Relaxed structures: Fd-3m C(110) on Pnnm InS(100)

9 cells of C(110) on 2 of InS(100), with [1-1-4] along [001]; the film is strained by +4.8% and +0.2% in the plane and −0.3% along its normal. The learned potential PET-MAD placed the film on the substrate, for up to three pairs of terminations. DFT then relaxed up to 6 Å on each side of the interface, with the rest of the substrate held and the rest of the film rigid, and the same atoms of each slab alone.

The interface (C198H18In40S40), relaxed in r2SCAN+rVV10:
296
Lattice="7.9088 0 0 0 10.6999 0 0 0 53.76" pbc="T T F"
S 0.004 6.6 7.333
S 3.959 6.6 7.333
In 1.982 6.918 8.667
In 5.936 6.918 8.667
S 1.981 9.19 9.819
S 5.935 9.19 9.819
In 1.972 4.712 10.532
In 5.926 4.712 10.532
In 0.004 9.355 11.375
In 3.958 9.355 11.375
S 3.949 3.404 11.537
S 7.903 3.404 11.537
S 0.005 6.921 12.194
S 3.959 6.921 12.194
In 3.954 1.146 12.672
In 7.908 1.146 12.672
In 1.982 6.64 13.805
In 5.937 6.64 13.805
S 1.977 1.636 14.235
S 5.932 1.636 14.235
S 1.977 9.064 14.404
S 5.932 9.064 14.404
In 1.977 4.075 14.879
In 5.932 4.075 14.879
In 0 9.425 16.003
In 3.954 9.425 16.003
S 0 3.714 16.478
S 3.954 3.714 16.478
S 0 6.986 16.648
S 3.954 6.986 16.648
In 0 1.275 17.123
In 3.954 1.275 17.123
In 1.977 6.625 18.247
In 5.932 6.625 18.247
S 1.977 1.636 18.722
S 5.932 1.636 18.722
S 1.977 9.064 18.892
S 5.932 9.064 18.892
In 1.977 4.075 19.367
In 5.932 4.075 19.367
In 0 9.425 20.491
In 3.954 9.425 20.491
S 0 3.714 20.966
S 3.954 3.714 20.966
S 0 6.986 21.135
S 3.954 6.986 21.135
In 0 1.275 21.611
In 3.954 1.275 21.611
In 1.977 6.625 22.735
In 5.932 6.625 22.735
S 1.977 1.636 23.21
S 5.932 1.636 23.21
S 1.977 9.064 23.379
S 5.932 9.064 23.379
In 1.977 4.075 23.855
In 5.932 4.075 23.855
In 0 9.425 24.978
In 3.954 9.425 24.978
S 3.954 3.73 25.428
S 7.897 3.704 25.415
S 3.931 7.158 26.049
S 7.821 7.173 25.986
In 3.952 1.289 26.081
In 7.865 1.272 26.119
In 1.88 6.403 27.378
In 5.903 6.52 27.563
S 1.97 1.492 27.662
S 5.883 1.489 27.707
In 1.874 3.906 28.476
In 5.984 3.922 28.474
S 1.963 7.66 29.567
S 5.715 7.861 29.726
S 3.925 4.136 29.886
In 3.582 10.055 29.922
S 7.876 3.532 30.062
In 0.227 0.671 30.24
In 3.841 6.468 31.113
In 7.868 7.521 31.248
S 5.618 0.772 31.626
S 2.24 2.039 31.67
C 5.033 5.668 32.936
C 1.472 6.858 32.947
C 2.715 7.741 32.921
C 7.057 8.976 32.882
C 6.704 10.498 32.949
C 0.05 0.671 32.998
C 3.209 0.99 32.977
C 4.571 1.744 32.987
C 1.094 2.908 32.96
C 4.282 3.247 32.999
C 5.303 4.213 33.005
C 0.802 4.426 32.983
C 1.814 5.388 32.973
C 6.233 6.611 32.952
C 2.463 9.206 32.999
C 3.49 10.177 32.964
C 7.749 2.041 33.051
C 5.951 8.013 33.061
C 7.627 4.767 34.044
C 1.047 0.312 34.106
C 6.731 2.417 34.102
C 3.243 3.58 34.102
C 6.348 3.882 34.055
C 2.84 5.061 34.083
C 4.101 5.973 34.117
C 7.215 6.257 34.091
C 0.558 7.182 34.116
C 3.653 7.436 34.11
C 4.915 8.353 34.083
C 0.132 8.674 34.105
C 1.422 9.548 34.067
C 4.534 9.838 34.093
C 5.837 0.022 34.174
C 2.341 1.221 34.193
C 5.44 1.491 34.185
C 1.95 2.689 34.197
C 0.148 0.617 35.389
C 3.227 0.909 35.409
C 4.55 1.808 35.41
C 7.631 2.105 35.391
C 1.04 2.999 35.401
C 4.121 3.292 35.389
C 5.429 4.189 35.381
C 0.605 4.477 35.376
C 1.909 5.371 35.371
C 4.986 5.669 35.381
C 6.305 6.552 35.374
C 1.462 6.863 35.381
C 2.78 7.747 35.38
C 5.865 8.043 35.382
C 7.176 8.942 35.382
C 2.346 9.23 35.377
C 3.652 10.126 35.384
C 6.737 10.417 35.4
C 5.865 0.021 36.639
C 1.03 0.318 36.639
C 2.35 1.21 36.639
C 5.423 1.507 36.639
C 6.744 2.399 36.639
C 1.908 2.696 36.639
C 3.228 3.588 36.639
C 6.302 3.884 36.639
C 7.622 4.777 36.639
C 2.787 5.073 36.639
C 4.107 5.966 36.639
C 7.181 6.262 36.639
C 0.592 7.154 36.639
C 3.666 7.451 36.639
C 4.986 8.343 36.639
C 0.151 8.64 36.639
C 1.471 9.532 36.639
C 4.545 9.829 36.639
C 0.153 0.616 37.893
C 3.226 0.912 37.893
C 4.547 1.804 37.893
C 7.62 2.101 37.893
C 1.032 2.993 37.893
C 4.105 3.29 37.893
C 5.425 4.182 37.893
C 0.59 4.479 37.893
C 1.91 5.371 37.893
C 4.984 5.668 37.893
C 6.304 6.56 37.893
C 1.469 6.857 37.893
C 2.789 7.749 37.893
C 5.863 8.045 37.893
C 7.183 8.938 37.893
C 2.348 9.234 37.893
C 3.668 10.127 37.893
C 6.741 10.423 37.893
C 5.865 0.021 39.147
C 1.03 0.318 39.147
C 2.35 1.21 39.147
C 5.423 1.507 39.147
C 6.744 2.399 39.147
C 1.908 2.696 39.147
C 3.228 3.588 39.147
C 6.302 3.884 39.147
C 7.622 4.777 39.147
C 2.787 5.073 39.147
C 4.107 5.966 39.147
C 7.181 6.262 39.147
C 0.592 7.154 39.147
C 3.666 7.451 39.147
C 4.986 8.343 39.147
C 0.151 8.64 39.147
C 1.471 9.532 39.147
C 4.545 9.829 39.147
C 0.153 0.616 40.401
C 3.226 0.912 40.401
C 4.547 1.804 40.401
C 7.62 2.101 40.401
C 1.032 2.993 40.401
C 4.105 3.29 40.401
C 5.425 4.182 40.401
C 0.59 4.479 40.401
C 1.91 5.371 40.401
C 4.984 5.668 40.401
C 6.304 6.56 40.401
C 1.469 6.857 40.401
C 2.789 7.749 40.401
C 5.863 8.045 40.401
C 7.183 8.938 40.401
C 2.348 9.234 40.401
C 3.668 10.127 40.401
C 6.741 10.423 40.401
C 5.865 0.021 41.656
C 1.03 0.318 41.655
C 2.35 1.21 41.656
C 5.423 1.507 41.655
C 6.744 2.399 41.656
C 1.908 2.696 41.655
C 3.228 3.588 41.656
C 6.302 3.884 41.655
C 7.622 4.777 41.656
C 2.787 5.073 41.655
C 4.107 5.966 41.656
C 7.181 6.262 41.655
C 0.592 7.154 41.656
C 3.666 7.451 41.655
C 4.986 8.343 41.656
C 0.151 8.64 41.655
C 1.471 9.532 41.656
C 4.545 9.829 41.655
C 0.153 0.615 42.904
C 3.226 0.911 42.904
C 4.547 1.804 42.904
C 7.619 2.1 42.904
C 1.032 2.993 42.904
C 4.104 3.289 42.904
C 5.426 4.181 42.904
C 0.589 4.478 42.904
C 1.911 5.37 42.904
C 4.983 5.667 42.904
C 6.304 6.559 42.904
C 1.468 6.856 42.904
C 2.789 7.748 42.904
C 5.862 8.045 42.904
C 7.183 8.937 42.904
C 2.347 9.233 42.904
C 3.668 10.126 42.904
C 6.741 10.422 42.904
C 5.859 0.022 44.157
C 1.034 0.314 44.157
C 2.344 1.211 44.157
C 5.428 1.503 44.157
C 6.738 2.4 44.157
C 1.913 2.692 44.157
C 3.223 3.589 44.157
C 6.307 3.881 44.157
C 7.616 4.777 44.157
C 2.792 5.07 44.157
C 4.101 5.966 44.157
C 7.185 6.259 44.157
C 0.586 7.155 44.157
C 3.67 7.447 44.157
C 4.98 8.344 44.157
C 0.155 8.636 44.157
C 1.465 9.533 44.157
C 4.549 9.825 44.157
C 0.123 0.617 45.367
C 3.255 0.907 45.367
C 4.517 1.806 45.367
C 7.649 2.096 45.367
C 1.002 2.995 45.367
C 4.134 3.285 45.367
C 5.396 4.184 45.367
C 0.619 4.474 45.367
C 1.881 5.373 45.367
C 5.012 5.663 45.367
C 6.275 6.562 45.367
C 1.497 6.852 45.367
C 2.76 7.75 45.367
C 5.891 8.041 45.367
C 7.153 8.939 45.367
C 2.376 9.229 45.367
C 3.638 10.128 45.367
C 6.77 10.418 45.367
H 0.667 0.411 46.294
H 2.712 1.112 46.294
H 5.061 1.6 46.294
H 7.106 2.301 46.294
H 1.546 2.788 46.294
H 3.591 3.49 46.294
H 5.939 3.977 46.294
H 0.076 4.679 46.294
H 2.424 5.166 46.294
H 4.47 5.868 46.294
H 6.818 6.355 46.294
H 0.955 7.057 46.294
H 3.303 7.544 46.294
H 5.348 8.245 46.294
H 7.697 8.733 46.294
H 1.833 9.434 46.294
H 4.182 9.922 46.294
H 6.227 10.623 46.294
